Relaxed structures from a DFT study of In on Al's site near the interface of amorphous Al2O3 on amorphous InGaZnO4

They can include metastable forms and reference structures, such as a clean host or a free molecule. Learned potentials proposed many of the starting structures, and made any amorphous part.

A periodic cell (Al51Ga20In21O158Zn20, charge -1, net moment 1 μB), relaxed in HSE06:
270
Lattice="11 0 0 0 11 0 0 0 25.6374" pbc="T T T"
O 7.586 9.471 0.203
O 0.275 9.913 0.209
Ga 8.305 3.768 0.301
In 2.581 3.96 0.482
O 5.693 7.191 0.607
Zn 6.943 0.237 0.677
Zn 3.557 0.557 0.681
In 9.416 9.083 1.039
Ga 5.686 5.31 1.061
O 8.978 5.346 1.061
In 3.577 7.527 1.06
O 1.394 7.717 1.103
O 5.839 3.232 1.159
In 10.957 6.141 1.157
O 3.835 5.406 1.261
O 3.059 2.225 1.627
O 9.094 2.697 1.593
Zn 0.002 2.89 1.62
O 3.343 9.81 1.567
O 0.391 0.959 1.709
Zn 1.465 9.652 1.815
O 0.934 4.482 2.164
O 5.799 0.303 2.307
O 8.793 10.591 2.433
O 9.662 7.544 2.503
Ga 5.809 2.123 2.562
O 6.38 5.569 2.834
Zn 8.441 5.819 2.927
Ga 10.36 0.295 3.065
O 4.294 7.702 3.055
Ga 2.843 2.041 3.429
Zn 8.863 2.871 3.507
O 0.402 9.73 3.467
In 4.266 9.884 3.458
O 1.069 6.724 3.678
O 7.175 2.064 3.788
O 4.598 2.682 3.868
Ga 10.749 7.98 3.942
Zn 4.996 4.693 3.977
Ga 1.353 4.882 3.959
O 2.9 0.361 4.1
In 7.373 10.927 4.114
O 9.328 4.566 4.233
O 1.622 3.019 4.338
Zn 2.886 7.124 4.261
In 6.021 7.337 4.27
O 10.115 1.47 4.45
O 6.032 9.392 4.377
O 3.21 5.19 4.564
O 7.909 6.908 4.967
Zn 1.606 10.196 5.014
O 2.976 8.85 5.096
Ga 5.679 2.427 5.505
O 6.176 4.219 5.505
O 8.754 10.088 5.458
Zn 0.129 2.988 5.664
O 10.634 8.136 5.732
O 6.529 0.883 5.904
O 0.861 4.942 5.877
In 8.266 5.014 5.933
O 5.058 6.857 6.103
In 9.774 0.564 6.448
In 2.781 4.088 6.405
In 8.645 8.251 6.537
O 4.116 2.364 6.581
Zn 0.279 6.568 6.726
O 0.831 10.77 6.708
In 3.874 8.323 6.911
O 9.712 2.635 6.995
Zn 2.722 0.969 7.093
O 1.478 2.57 7.176
O 4.153 10.418 7.283
Zn 5.649 5.424 7.36
O 9.388 6.337 7.352
O 1.749 7.728 7.578
In 6.355 10.842 7.65
O 7.422 4.463 7.758
O 7.059 8.843 7.791
Ga 0.821 9.331 7.892
O 4.016 4.53 8.022
O 8.419 0.454 8.095
In 8.074 2.582 8.461
O 6.069 1.91 8.636
Ga 4.4 2.74 8.562
O 10.129 9.101 8.634
In 0.236 3.059 8.808
Zn 8.54 5.546 8.986
O 4.206 8.352 9.014
O 3.322 1.194 9.094
Ga 3.882 10.252 9.175
O 5.944 6.135 9.268
O 1.975 9.802 9.329
O 10.93 1.147 9.574
O 9.409 3.819 9.596
Zn 2.295 7.654 9.552
In 6.313 8.164 9.63
O 5.684 10.407 9.802
O 1.763 3.92 9.909
In 9.343 10.916 9.911
Zn 1.645 0.55 10.102
Ga 9.994 7.935 10.128
O 8.35 7.06 10.245
Ga 4.72 5.297 10.331
O 0.518 6.979 10.293
O 4.524 3.441 10.395
Zn 6.13 1.274 10.545
O 8.081 1.5 10.564
O 3.236 6.433 10.743
Ga 2.851 3.036 11.19
O 9.756 9.402 11.299
In 1.237 5.371 11.447
O 2.187 1.412 11.697
In 9.213 2.838 11.66
O 3.396 9.339 11.838
O 0.054 3.633 11.966
O 5.462 5.917 12.017
Zn 7.599 6.253 11.989
Ga 4.246 7.509 11.971
O 5.906 8.481 11.966
O 5.206 1.207 12.217
Zn 5.027 10.315 12.337
O 2.792 4.277 12.53
O 8.225 4.512 12.484
O 10.152 1.17 12.866
Ga 0.992 1.23 13.069
Ga 9.784 8.979 13.093
O 8.307 7.77 13.227
Ga 2.339 9.13 13.346
Zn 4.34 4.908 13.415
O 0.456 5.87 13.355
O 3.306 7.355 13.519
O 0.559 8.416 13.463
Ga 5.874 2.001 13.687
O 7.712 2.123 13.736
Ga 6.684 8.433 13.768
O 1.632 10.761 13.947
O 5.837 3.815 14.013
In 0.03 4.035 13.996
Al 7.692 3.989 14.083
O 6.239 10.179 14.084
O 1.149 2.417 14.401
Al 0.656 7.041 14.576
O 9.475 9.96 14.604
In 9.266 1.107 14.812
O 9.269 3.622 15.005
O 7.478 5.554 15.047
O 5.769 7.591 15.243
O 3.116 9.194 15.157
Al 3.649 7.477 15.335
O 5.295 1.432 15.394
O 4.146 5.683 15.372
O 10.212 7.208 15.571
O 1.962 6.706 15.668
Al 1.968 10.423 15.691
Al 6.18 10.92 15.68
Al 5.847 5.678 15.837
O 3.091 3.396 15.909
Al 9.85 8.954 16.016
Al 2.479 5.037 16.137
Al 8.653 6.465 16.065
O 7.809 0.331 16.244
Al 1.431 2.496 16.156
O 0.687 4.249 16.217
O 2.269 0.971 16.384
O 8.226 8.223 16.393
O 0.472 9.641 16.397
Al 4.61 2.737 16.454
O 10.559 1.847 16.55
Al 9.79 3.511 16.764
O 5.769 4.08 16.783
O 5.547 9.729 16.808
Al 6.54 8.203 16.939
O 8.93 5.124 17.227
O 3.951 7.639 17.306
O 8.069 2.783 17.365
O 6.665 6.372 17.379
Al 7.282 4.313 17.655
O 2.736 10.127 17.741
Al 7.894 1.116 17.824
O 2.538 5.224 17.898
Al 4.205 9.285 17.856
O 4.313 1.914 17.972
O 1.56 2.566 18.118
Al 0.987 9.562 18.115
Al 2.646 1.026 18.197
Al 2.751 6.875 18.382
O 10.321 3.494 18.558
Al 1.143 4.303 18.626
O 1.379 7.923 18.583
O 10.214 9.077 18.622
O 6.483 0.492 18.679
Al 10.896 1.765 18.654
O 6.744 8.477 18.724
O 9.331 0.782 18.783
O 0.88 0.191 18.858
O 0.107 5.738 18.899
Al 9.458 5.04 19.241
Al 7.208 6.77 19.163
Al 10.697 7.423 19.299
O 7.462 4.742 19.36
O 8.942 6.822 19.359
Al 5.124 1.476 19.507
O 4.562 9.322 19.646
Al 9.49 10.283 19.688
Al 6.385 9.941 19.814
O 3.352 0.85 19.924
O 3.474 6.738 19.985
O 1.865 4.257 20.353
O 5.953 6.376 20.363
O 0.454 1.902 20.471
O 5.994 2.783 20.467
O 7.999 10.149 20.524
Al 0.972 0.191 20.743
Al 6.155 4.61 20.799
Al 4.862 7.752 20.765
O 5.582 0.33 20.91
O 2.046 9.739 20.855
O 9.773 4.7 20.966
O 0.112 7.451 21.023
Al 3.747 10.416 20.976
Al 2.953 5.465 21.076
O 10.439 10.376 21.118
Al 1.304 3.002 21.475
O 6.217 8.765 21.468
O 4.378 4.55 21.634
Al 6.608 1.647 21.826
Al 0.072 5.764 21.83
Al 1.658 8.165 21.784
O 3.627 8.296 22.003
O 1.847 6.289 22.173
Al 7.597 9.611 22.153
O 8.264 2.34 22.252
O 7.185 4.848 22.309
Al 8.865 4.194 22.402
O 2.693 2.449 22.496
O 1.009 0.453 22.553
O 0.466 3.99 22.641
O 3.866 10.932 22.769
Al 4.149 3.348 22.912
Al 10.61 10.238 22.895
O 7.006 0.102 23.017
O 9.064 9.071 23.002
O 5.61 2.376 23.127
O 9.794 5.931 23.1
Al 2.474 0.856 23.315
O 0.764 8.847 23.275
O 5.036 6.467 23.541
Al 4.157 7.934 23.628
Al 6.574 5.767 23.704
Al 5.358 10.85 23.734
Al 9.288 7.456 23.765
Al 8.702 1.725 23.871
O 9.992 0.534 24.18
O 9.316 3.543 24.189
O 7.584 7.166 24.175
O 5.376 9.14 24.234
Al 0.1 3.938 24.327
O 4.065 3.478 24.67
O 2.838 8.056 24.75
O 2.152 0.547 24.971
Al 5.717 2.645 25.021
Al 1.049 8.392 25.008
O 6.691 4.619 25.088
O 5.201 0.818 25.22
O 7.505 1.965 25.174
O 0.999 5.14 25.212
O 10.273 7.663 25.222
Al 6.567 8.227 25.18
O 0.575 2.573 25.32
Al 0.442 0.747 25.491

A periodic cell (Al103Ga40In41O316Zn40, charge +2), relaxed in HSE06:
540
Lattice="11 11 0 -11 11 0 0 0 25.6374" pbc="T T T"
O -3.425 9.469 0.225
O 7.575 9.46 0.219
O 0.262 9.911 0.231
O 0.263 20.908 0.225
Ga -2.696 3.752 0.289
Ga -2.694 14.756 0.302
In 2.593 3.954 0.486
In 2.585 14.961 0.472
O -5.314 7.196 0.618
O 5.698 7.185 0.624
Zn -4.072 11.234 0.682
Zn 6.922 11.226 0.653
Zn -7.451 11.56 0.686
Zn 3.534 11.555 0.662
Ga -5.312 5.316 1.04
O -2.001 5.324 1.047
In 3.585 7.523 1.048
In -1.593 9.084 1.04
In -1.593 20.079 1.038
In -7.424 7.523 1.063
O 1.402 7.716 1.116
Ga -5.313 16.306 1.066
O -2.026 16.333 1.079
In -0.052 17.138 1.143
O 1.391 18.713 1.117
In -0.033 6.139 1.153
O -5.16 14.234 1.177
O 5.84 14.229 1.152
O 3.835 5.402 1.292
O 3.839 16.396 1.291
O -1.919 2.685 1.603
Zn -0.01 2.893 1.606
O -7.666 9.823 1.593
O 3.334 9.825 1.582
O 3.053 13.222 1.622
O -1.914 13.689 1.612
Zn -0.005 13.894 1.613
O 0.392 0.962 1.722
O 0.389 11.963 1.723
O -7.945 13.225 1.652
Zn -9.543 9.652 1.817
Zn 1.457 9.65 1.818
O 0.917 4.47 2.197
O 0.913 15.488 2.179
O -5.194 11.306 2.344
O 5.821 11.29 2.331
O -1.36 7.54 2.507
O -2.222 10.584 2.467
O 8.794 10.585 2.46
Ga 5.8 13.117 2.543
O -1.351 18.549 2.517
Ga -5.199 13.129 2.577
O -4.614 5.591 2.826
Zn -2.565 5.813 2.877
O -4.627 16.576 2.857
Zn -2.56 16.81 2.93
O -6.712 7.717 3.065
O 4.303 7.718 3.052
Ga -0.656 11.309 3.066
Ga 10.357 11.307 3.069
Ga -8.164 13.042 3.448
Ga 2.833 13.044 3.418
Zn -2.155 2.885 3.501
O 0.379 9.733 3.469
In -6.739 9.901 3.469
In 4.261 9.898 3.457
Zn -2.155 13.873 3.51
O 0.4 20.743 3.485
O 1.036 6.723 3.699
O 1.058 17.736 3.705
O -3.848 13.082 3.83
O 7.153 13.085 3.794
O 4.592 13.69 3.848
Ga -0.279 7.988 3.94
O -6.41 13.694 3.888
Zn 4.968 15.704 3.908
Ga -0.257 18.995 3.94
Ga 1.335 4.883 3.973
Zn -6.022 15.704 3.975
Ga 1.344 15.894 3.954
In -3.645 10.934 4.126
In 7.362 10.931 4.095
O 2.908 11.381 4.132
O -1.707 4.581 4.236
Zn 2.862 7.134 4.204
O -8.096 11.373 4.15
In -4.992 7.353 4.258
In 6.018 7.351 4.256
O -1.693 15.558 4.262
Zn 2.875 18.136 4.257
O 1.65 3.021 4.413
O -4.993 9.409 4.425
O 6.005 9.414 4.442
O 1.64 14.03 4.362
O -0.884 1.476 4.476
O -0.891 12.476 4.469
O 3.204 16.203 4.548
O 3.193 5.208 4.572
O -3.117 6.964 4.99
Zn -9.399 10.194 5.021
Zn 1.586 10.212 4.984
O -3.107 17.906 4.977
O -8.042 8.846 5.122
O 2.942 8.853 5.061
O -2.277 10.114 5.498
O 8.731 10.078 5.455
Ga -5.325 13.434 5.509
Ga 5.698 13.45 5.457
O -4.858 15.237 5.543
O 6.139 15.26 5.471
Zn 0.132 2.994 5.699
O -0.402 8.145 5.735
Zn 0.115 13.994 5.656
O -0.369 19.153 5.739
O 0.832 4.938 5.89
In -2.793 5.072 5.893
O -4.465 11.907 5.945
O 6.615 11.954 5.929
O 0.852 15.94 5.877
In -2.756 16.012 5.945
O -5.949 6.873 6.104
O 5.058 6.856 6.09
In 2.774 4.088 6.388
In 9.777 11.535 6.426
In 2.779 15.067 6.351
In -1.249 11.586 6.465
In -2.357 19.233 6.514
In -2.372 8.28 6.56
O -6.895 13.367 6.601
O 4.136 13.36 6.553
Zn 0.236 6.569 6.702
O -10.166 10.774 6.731
O 0.81 10.786 6.677
Zn 0.278 17.572 6.704
In 3.855 8.32 6.847
In -7.127 8.329 6.915
Zn 2.725 11.974 7.04
O -1.279 13.641 7.025
O -1.249 2.6 7.052
Zn -8.295 11.981 7.111
O 4.155 10.419 7.213
O 1.49 13.57 7.174
O 1.481 2.625 7.279
Zn -5.401 5.41 7.32
O -6.861 10.422 7.296
Zn -5.375 16.404 7.337
O -1.613 17.334 7.348
O -1.661 6.336 7.362
O 1.725 7.74 7.529
In 6.356 10.805 7.583
O 1.729 18.72 7.615
O -3.608 4.423 7.698
In -4.652 10.855 7.671
O 7.075 8.828 7.768
O -3.956 8.856 7.816
Ga 0.793 9.338 7.837
O -3.569 15.459 7.779
Ga 0.835 20.334 7.922
O 3.973 4.536 8.046
O 3.977 15.524 7.998
O 8.435 11.42 8.075
O -2.59 11.471 8.13
In 8.019 13.532 8.343
In -2.927 13.592 8.51
Ga 4.393 13.736 8.518
O -0.893 9.105 8.579
O 6.051 12.88 8.617
Ga -6.623 13.732 8.568
O -4.947 12.939 8.696
O -0.848 20.086 8.675
In 0.145 3.027 8.845
In 0.239 14.051 8.794
O 4.194 8.35 8.943
Zn -2.612 5.564 8.956
O -6.805 8.338 9.014
Zn -2.428 16.54 8.993
Ga 3.874 10.253 9.095
O -7.699 12.192 9.102
O 3.334 12.179 9.067
O -5.034 6.107 9.248
O 5.937 6.142 9.236
Ga -7.129 10.241 9.177
O 1.97 9.811 9.27
O -9.022 9.791 9.366
Zn 2.297 7.725 9.478
O -0.042 12.123 9.524
O -0.055 1.105 9.575
O -1.742 3.777 9.634
In -4.724 8.162 9.629
In 6.297 8.164 9.589
O -1.56 14.819 9.631
Zn 2.266 18.588 9.573
O 5.681 10.355 9.71
O -5.328 10.403 9.795
In 9.367 10.87 9.882
In -1.645 10.961 9.946
O 1.672 14.899 10.014
Ga -1.032 7.949 10.068
Zn -9.344 11.549 10.129
Zn 1.664 11.544 10.096
O -2.669 7.076 10.216
O -2.658 18.085 10.22
Ga -0.986 18.915 10.168
O 1.389 3.916 10.265
Ga 4.718 5.314 10.293
O 0.53 7.057 10.261
O 4.526 14.431 10.347
Ga 4.717 16.29 10.327
O -6.61 14.485 10.395
O 0.505 17.924 10.411
Zn 6.044 12.169 10.482
Zn -4.866 12.241 10.574
O 8 12.331 10.555
O -2.919 12.521 10.584
O 3.239 6.486 10.68
O 3.256 17.427 10.748
O -1.283 9.398 11.249
Ga 2.877 14.02 11.182
Ga 2.783 3.091 11.251
O -1.203 20.402 11.323
In -2.326 2.948 11.536
In 1.427 5.654 11.5
In 1.186 16.301 11.608
O -8.719 12.401 11.717
O 2.177 12.41 11.695
In -1.804 13.841 11.733
O 3.385 9.343 11.841
O 5.915 8.494 11.948
O -7.618 9.32 11.913
O -5.514 5.901 12
O 5.42 5.928 11.98
Zn -3.469 6.36 11.98
Ga -6.749 7.494 11.979
Ga 4.263 7.538 11.964
O -5.098 8.471 11.952
Zn -3.428 17.276 11.951
O 5.198 12.191 12.193
O -5.746 12.21 12.26
O -0.046 14.662 12.26
O -0.483 2.562 12.385
Zn -6.015 10.321 12.417
Zn 4.988 10.31 12.413
O -2.883 15.521 12.391
O -2.746 4.651 12.523
O 2.86 15.261 12.505
O 2.725 4.335 12.594
O -0.872 12.07 12.793
O -0.578 1.21 12.917
Ga -1.235 8.984 13.042
Ga 0.953 12.255 13.055
Ga -1.179 19.901 13.103
O 0.246 5.712 13.218
O -2.716 7.796 13.201
Ga -9.67 12.117 13.214
O -2.688 18.765 13.208
O 0.527 8.296 13.338
Ga 2.272 9.118 13.312
Zn 4.362 4.913 13.419
O 3.238 7.292 13.442
Ga -8.661 8.98 13.413
Zn 4.358 15.912 13.444
O 3.34 18.274 13.542
O 0.557 19.225 13.465
Ga 5.905 12.982 13.647
O 7.779 13.119 13.56
O 0.59 16.581 13.645
Ga -5.061 13.031 13.717
Ga -4.325 8.439 13.789
Ga 6.7 8.435 13.77
O -3.216 13.18 13.78
O 1.543 10.74 13.928
In 0.026 3.92 14.048
O -9.394 10.593 14.042
O -5.133 14.842 14.007
O 5.888 14.788 13.964
Al -3.305 4.036 14.098
O -4.786 10.175 14.094
O 6.245 10.187 14.076
Al 0.069 14.963 14.052
Al -3.235 15.054 14.055
O 1.04 13.518 14.334
O 1.329 2.44 14.379
Al 0.564 6.925 14.462
O 9.551 10.006 14.546
O -1.51 9.926 14.567
Al 0.64 17.918 14.688
In -1.698 12.062 14.794
O -1.547 14.782 14.837
In 9.235 12.124 14.874
O -1.772 3.553 15.008
O -3.513 16.573 15.027
O -3.524 5.558 15.058
O 3.07 9.157 15.082
O 5.752 7.593 15.199
O -7.828 9.139 15.178
Al 3.594 7.444 15.282
O -5.221 7.582 15.26
O 4.143 5.679 15.358
Al -7.313 7.435 15.379
O -5.672 12.446 15.405
O 5.332 12.446 15.356
O 4.17 16.646 15.382
O 1.903 6.619 15.519
O -0.825 7.157 15.505
O -0.811 18.22 15.614
Al 1.943 10.392 15.678
Al -4.823 10.914 15.699
Al 6.16 10.915 15.683
O 1.997 17.719 15.748
Al -8.968 10.331 15.81
Al -5.146 16.679 15.819
O 3.111 3.389 15.944
Al -5.141 5.683 15.879
O 3.09 14.372 15.855
Al -1.15 8.916 15.976
Al -1.142 19.977 15.994
O 0.667 4.212 16.144
Al 2.474 5.019 16.114
Al -2.369 6.454 16.108
Al 1.416 13.491 16.089
O 0.681 15.24 16.107
Al 2.459 16.005 16.12
Al -2.383 17.489 16.093
Al 1.468 2.475 16.176
O -3.175 11.283 16.22
O 7.798 11.325 16.235
O 8.206 8.293 16.327
O 2.248 11.963 16.314
O -2.762 8.22 16.4
O 0.453 9.601 16.38
O -8.706 11.944 16.38
O -0.456 12.849 16.445
Al 4.609 13.735 16.433
O 0.47 20.619 16.432
O -0.425 1.836 16.467
Al -6.364 13.742 16.477
Al -1.151 14.553 16.66
Al -1.209 3.483 16.783
O -5.457 9.721 16.822
O 5.511 9.721 16.788
O -5.221 15.099 16.789
O 5.79 15.063 16.778
Al 6.54 8.226 16.919
Al -4.444 8.212 16.96
O -2.062 5.087 17.225
O -2.905 13.76 17.237
O -2.061 16.108 17.189
O -7.009 7.596 17.332
O 3.891 7.623 17.258
O -4.287 17.409 17.325
O -4.293 6.37 17.383
O 8.084 13.748 17.365
Al -3.681 15.267 17.625
Al -3.707 4.274 17.675
O -8.27 10.079 17.705
O 2.712 10.113 17.669
Al 4.173 9.26 17.839
Al -3.087 12.109 17.783
Al 7.896 12.089 17.842
O 2.49 5.224 17.866
Al -6.789 9.249 17.876
O 4.309 12.886 17.931
O 2.534 16.174 17.885
O -6.682 12.908 17.981
O 1.555 2.554 18.11
Al 0.962 9.544 18.104
Al 2.629 12.013 18.149
O 1.545 13.55 18.065
Al -8.343 12.014 18.208
Al 0.971 20.533 18.157
Al 2.738 6.859 18.388
Al 2.75 17.832 18.375
O -0.675 14.481 18.499
O -0.668 3.466 18.559
O 1.371 7.909 18.578
O -0.787 9.064 18.635
O 1.387 18.893 18.592
Al -0.084 1.75 18.72
Al 1.154 4.29 18.672
O -4.246 8.472 18.735
O 6.749 8.477 18.703
O -4.497 11.5 18.664
O 6.475 11.474 18.664
Al -0.105 12.763 18.65
Al 1.157 15.27 18.655
O -0.777 20.062 18.661
O 0.883 11.183 18.829
O -1.66 11.778 18.754
O 9.354 11.759 18.77
O 0.108 5.716 18.922
O -10.092 11.183 18.868
O 0.124 16.709 18.912
Al -3.784 17.762 19.136
Al -3.785 6.765 19.18
Al -1.535 16.014 19.224
Al -1.541 5.023 19.264
Al -0.304 7.412 19.315
O -3.529 15.716 19.323
O -2.05 17.8 19.316
Al -0.296 18.395 19.306
O -3.526 4.717 19.369
O -2.053 6.803 19.357
Al -5.859 12.467 19.509
Al 5.106 12.462 19.487
O 4.547 9.298 19.62
O -6.438 9.31 19.652
Al -1.516 10.283 19.681
Al 9.486 10.267 19.707
Al -4.61 9.94 19.82
Al 6.375 9.924 19.809
O -7.638 11.825 19.918
O 3.343 11.831 19.882
O 3.48 6.709 19.972
O 3.476 17.711 19.981
O 5.962 6.362 20.333
O 1.893 4.232 20.362
O -5.044 6.36 20.363
O 0.459 12.898 20.444
O 1.882 15.221 20.36
O 0.472 1.892 20.493
O -3 10.155 20.529
O 7.986 10.155 20.524
O -4.998 13.776 20.471
O 5.982 13.766 20.454
Al 0.974 11.182 20.724
Al -6.138 7.734 20.769
Al 4.861 7.733 20.751
O 2.047 9.731 20.848
Al -10.018 11.173 20.766
Al -4.836 15.599 20.79
Al 6.148 15.593 20.806
O -8.954 9.72 20.857
O -5.409 11.321 20.907
O 5.562 11.312 20.892
O -1.22 4.68 20.982
O 0.109 7.443 21.036
Al -7.248 10.398 20.985
Al 3.746 10.411 20.959
O -1.233 15.685 20.954
O 0.1 18.438 21.031
Al 2.964 5.456 21.092
O -0.559 10.374 21.106
Al 2.955 16.446 21.08
O -0.564 21.383 21.131
O 6.213 8.752 21.447
Al 1.323 2.992 21.501
O -4.78 8.755 21.468
Al 1.3 13.976 21.485
O 4.391 4.547 21.647
O 4.385 15.543 21.643
Al 0.073 5.758 21.848
Al 1.657 8.161 21.788
Al -4.384 12.64 21.83
Al 6.596 12.63 21.817
Al 0.065 16.748 21.827
Al 1.652 19.144 21.789
O -7.376 8.278 22.005
O 3.627 8.271 21.993
Al 7.588 9.598 22.15
O 1.849 6.282 22.175
Al -3.401 9.604 22.156
O 8.253 13.327 22.248
O 1.84 17.268 22.169
O -3.818 4.839 22.312
O -2.731 13.334 22.259
O -3.813 15.842 22.303
Al -2.145 4.176 22.407
Al -2.132 15.181 22.401
O 1 11.466 22.533
O -8.293 13.434 22.512
O 2.694 13.438 22.502
O -9.985 11.438 22.57
O 0.449 14.966 22.638
O 0.485 3.989 22.653
O -7.128 10.921 22.775
O 3.858 10.917 22.761
Al -0.391 10.239 22.884
Al -6.84 14.34 22.921
Al 4.147 14.338 22.913
Al -0.395 21.226 22.905
O -1.931 9.067 23.003
O 9.056 9.06 23.002
O -3.988 11.098 23.026
O 6.992 11.09 23.009
O -1.201 5.921 23.118
O -5.385 13.361 23.139
O 5.603 13.358 23.126
O -1.206 16.913 23.103
O 0.77 8.857 23.28
Al -8.519 11.841 23.328
Al 2.466 11.839 23.306
O 0.758 19.833 23.282
O -5.962 6.468 23.563
O 5.038 6.46 23.565
Al -6.843 7.935 23.633
Al 4.155 7.925 23.622
Al -4.422 5.769 23.702
Al 5.347 10.839 23.729
Al -5.637 10.852 23.742
Al -4.423 16.754 23.703
Al -1.708 7.452 23.769
Al -1.711 18.443 23.761
Al -2.303 12.712 23.877
Al 8.696 12.709 23.864
O -1.684 3.526 24.187
O -3.413 7.166 24.185
O -5.625 9.142 24.242
O 5.375 9.131 24.233
O -1.004 11.528 24.186
O 9.987 11.521 24.187
O -1.688 14.534 24.206
O -3.413 18.152 24.182
Al 0.099 3.934 24.332
Al 0.096 14.929 24.327
O -6.927 14.472 24.683
O 4.07 14.476 24.673
O 2.839 8.057 24.754
O 2.838 19.057 24.763
Al 1.048 8.399 25.011
O -8.853 11.537 24.984
O 2.134 11.527 24.961
Al -5.276 13.644 25.031
Al 5.714 13.635 25.014
Al 1.047 19.387 25.013
O -4.302 4.623 25.093
O -4.31 15.608 25.096
O 1.009 5.123 25.232
O -0.722 7.661 25.231
Al -4.437 8.226 25.182
Al 6.564 8.213 25.177
O -5.8 11.814 25.24
O 5.194 11.805 25.225
O -3.494 12.956 25.19
O 7.501 12.955 25.172
O 1 16.131 25.215
O -0.732 18.655 25.229
O 0.568 2.566 25.328
O 0.577 13.57 25.331
Al 0.434 0.742 25.493
Al 0.43 11.744 25.492
